Relaxed structures from a DFT study of SiCl2I adsorbed on Si-terminated NiSi2(111)

They can include metastable forms and reference structures, such as a clean host or a free molecule. Learned potentials proposed many of the starting structures, and made any amorphous part.

A slab (Cl2INi36Si73), relaxed in rev-vdW-DF2 with the first 54 atoms held:
112
Lattice="11.5344 0 0 -5.7672 9.9891 0 0 0 27.5" pbc="T T F"
Si 0 2.22 6
Si 3.845 2.22 6
Si 7.69 2.22 6
Si -1.922 5.55 6
Si 1.922 5.55 6
Si 5.767 5.55 6
Si -3.845 8.879 6
Si 0 8.879 6
Si 3.845 8.879 6
Ni 1.922 1.11 6.785
Ni 5.767 1.11 6.785
Ni 9.612 1.11 6.785
Ni 0 4.44 6.785
Ni 3.845 4.44 6.785
Ni 7.69 4.44 6.785
Ni -1.922 7.769 6.785
Ni 1.922 7.769 6.785
Ni 5.767 7.769 6.785
Si 0 0 7.57
Si 3.845 0 7.57
Si 7.69 0 7.57
Si -1.922 3.33 7.57
Si 1.922 3.33 7.57
Si 5.767 3.33 7.57
Si -3.845 6.659 7.57
Si 0 6.659 7.57
Si 3.845 6.659 7.57
Si 1.922 1.11 9.139
Si 5.767 1.11 9.139
Si 9.612 1.11 9.139
Si 0 4.44 9.139
Si 3.845 4.44 9.139
Si 7.69 4.44 9.139
Si -1.922 7.769 9.139
Si 1.922 7.769 9.139
Si 5.767 7.769 9.139
Ni 0 0 9.924
Ni 3.845 0 9.924
Ni 7.69 0 9.924
Ni -1.922 3.33 9.924
Ni 1.922 3.33 9.924
Ni 5.767 3.33 9.924
Ni -3.845 6.659 9.924
Ni 0 6.659 9.924
Ni 3.845 6.659 9.924
Si 0 2.22 10.709
Si 3.845 2.22 10.709
Si 7.69 2.22 10.709
Si -1.922 5.55 10.709
Si 1.922 5.55 10.709
Si 5.767 5.55 10.709
Si -3.845 8.879 10.709
Si 0 8.879 10.709
Si 3.845 8.879 10.709
Si -1.889 3.311 12.274
Si 1.954 3.311 12.274
Si 5.799 3.311 12.264
Si -3.813 6.642 12.273
Si 0.032 6.641 12.276
Si 3.878 6.643 12.273
Si -5.735 9.971 12.278
Si -1.891 9.97 12.274
Si 1.955 9.969 12.274
Ni 0.035 2.2 13.069
Ni 3.885 2.204 13.057
Ni 7.719 2.203 13.057
Ni -1.893 5.529 13.059
Ni 1.961 5.529 13.059
Ni 5.801 5.522 13.059
Ni -3.811 8.859 13.068
Ni 0.034 8.864 13.062
Ni 3.88 8.859 13.068
Si 1.965 1.092 13.838
Si 9.643 1.092 13.837
Si 5.804 7.741 13.839
Si 5.804 1.09 13.857
Si 0.037 4.425 13.851
Si 3.881 4.418 13.859
Si 7.726 4.417 13.858
Si -1.882 7.746 13.854
Si 1.956 7.746 13.855
Si 3.899 2.189 15.436
Si 7.743 2.189 15.435
Si -1.873 5.518 15.443
Si 1.981 5.519 15.444
Si 5.821 5.517 15.437
Si 0.055 8.854 15.447
Si 0.054 2.204 15.464
Si -3.78 8.842 15.46
Si 3.889 8.842 15.462
Ni 1.985 1.084 16.127
Ni 9.657 1.084 16.127
Ni 5.822 7.726 16.128
Ni 5.821 1.082 16.167
Ni 0.054 4.423 16.156
Ni 3.899 4.407 16.169
Ni 7.743 4.407 16.169
Ni -1.86 7.735 16.162
Ni 1.969 7.735 16.165
Si -1.866 3.288 16.902
Si 1.972 3.288 16.901
Si 5.82 3.3 16.87
Si -3.8 6.633 16.897
Si 0.053 6.629 16.882
Si 3.906 6.634 16.898
Si -5.713 9.959 16.866
Si -1.879 9.965 16.898
Si 1.985 9.966 16.9
Si -5.722 9.931 19.216
Cl -4.055 8.947 19.955
Cl 4.144 8.948 19.953
I 0.046 2.246 20.13

A slab (Cl2INi36Si73), relaxed in rev-vdW-DF2 with the first 54 atoms held:
112
Lattice="11.5344 0 0 -5.7672 9.9891 0 0 0 27.5" pbc="T T F"
Si 0 2.22 6
Si 3.845 2.22 6
Si 7.69 2.22 6
Si -1.922 5.55 6
Si 1.922 5.55 6
Si 5.767 5.55 6
Si -3.845 8.879 6
Si 0 8.879 6
Si 3.845 8.879 6
Ni 1.922 1.11 6.785
Ni 5.767 1.11 6.785
Ni 9.612 1.11 6.785
Ni 0 4.44 6.785
Ni 3.845 4.44 6.785
Ni 7.69 4.44 6.785
Ni -1.922 7.769 6.785
Ni 1.922 7.769 6.785
Ni 5.767 7.769 6.785
Si 0 0 7.57
Si 3.845 0 7.57
Si 7.69 0 7.57
Si -1.922 3.33 7.57
Si 1.922 3.33 7.57
Si 5.767 3.33 7.57
Si -3.845 6.659 7.57
Si 0 6.659 7.57
Si 3.845 6.659 7.57
Si 1.922 1.11 9.139
Si 5.767 1.11 9.139
Si 9.612 1.11 9.139
Si 0 4.44 9.139
Si 3.845 4.44 9.139
Si 7.69 4.44 9.139
Si -1.922 7.769 9.139
Si 1.922 7.769 9.139
Si 5.767 7.769 9.139
Ni 0 0 9.924
Ni 3.845 0 9.924
Ni 7.69 0 9.924
Ni -1.922 3.33 9.924
Ni 1.922 3.33 9.924
Ni 5.767 3.33 9.924
Ni -3.845 6.659 9.924
Ni 0 6.659 9.924
Ni 3.845 6.659 9.924
Si 0 2.22 10.709
Si 3.845 2.22 10.709
Si 7.69 2.22 10.709
Si -1.922 5.55 10.709
Si 1.922 5.55 10.709
Si 5.767 5.55 10.709
Si -3.845 8.879 10.709
Si 0 8.879 10.709
Si 3.845 8.879 10.709
Si -1.89 3.309 12.274
Si 1.957 3.309 12.274
Si 5.801 3.31 12.278
Si -3.812 6.64 12.274
Si 0.033 6.64 12.264
Si 3.88 6.64 12.274
Si -5.734 9.97 12.275
Si -1.888 9.971 12.273
Si 1.955 9.971 12.273
Ni 0.036 2.203 13.062
Ni 3.882 2.199 13.068
Ni 7.725 2.199 13.068
Ni -1.881 5.532 13.057
Ni 1.953 5.532 13.056
Ni 5.803 5.528 13.068
Ni -3.805 8.858 13.058
Ni 0.035 8.85 13.059
Ni 3.876 8.858 13.059
Si 5.806 1.08 13.839
Si 3.877 4.421 13.837
Si 7.734 4.42 13.837
Si 1.957 1.085 13.854
Si 9.654 1.085 13.853
Si 0.038 4.419 13.857
Si -1.885 7.746 13.858
Si 1.961 7.746 13.858
Si 5.805 7.753 13.85
Si 0.056 2.192 15.447
Si -1.867 5.516 15.435
Si 1.977 5.517 15.435
Si -3.785 8.847 15.443
Si 0.055 8.845 15.437
Si 3.896 8.846 15.443
Si 3.89 2.18 15.462
Si 7.756 2.18 15.46
Si 5.823 5.532 15.463
Ni 5.823 1.065 16.129
Ni 3.891 4.412 16.126
Ni 7.754 4.412 16.127
Ni 1.97 1.074 16.164
Ni 9.675 1.073 16.161
Ni 0.055 4.41 16.166
Ni -1.867 7.734 16.168
Ni 1.977 7.735 16.168
Ni 5.823 7.75 16.155
Si -1.877 3.303 16.898
Si 1.987 3.304 16.899
Si 5.823 3.298 16.865
Si -3.794 6.615 16.901
Si 0.055 6.627 16.87
Si 3.902 6.616 16.902
Si -5.713 9.957 16.882
Si -1.86 9.962 16.898
Si 1.969 9.961 16.897
Si 5.817 3.278 19.215
Cl 4.148 2.297 19.952
Cl 7.486 2.295 19.952
I 5.823 5.583 20.124
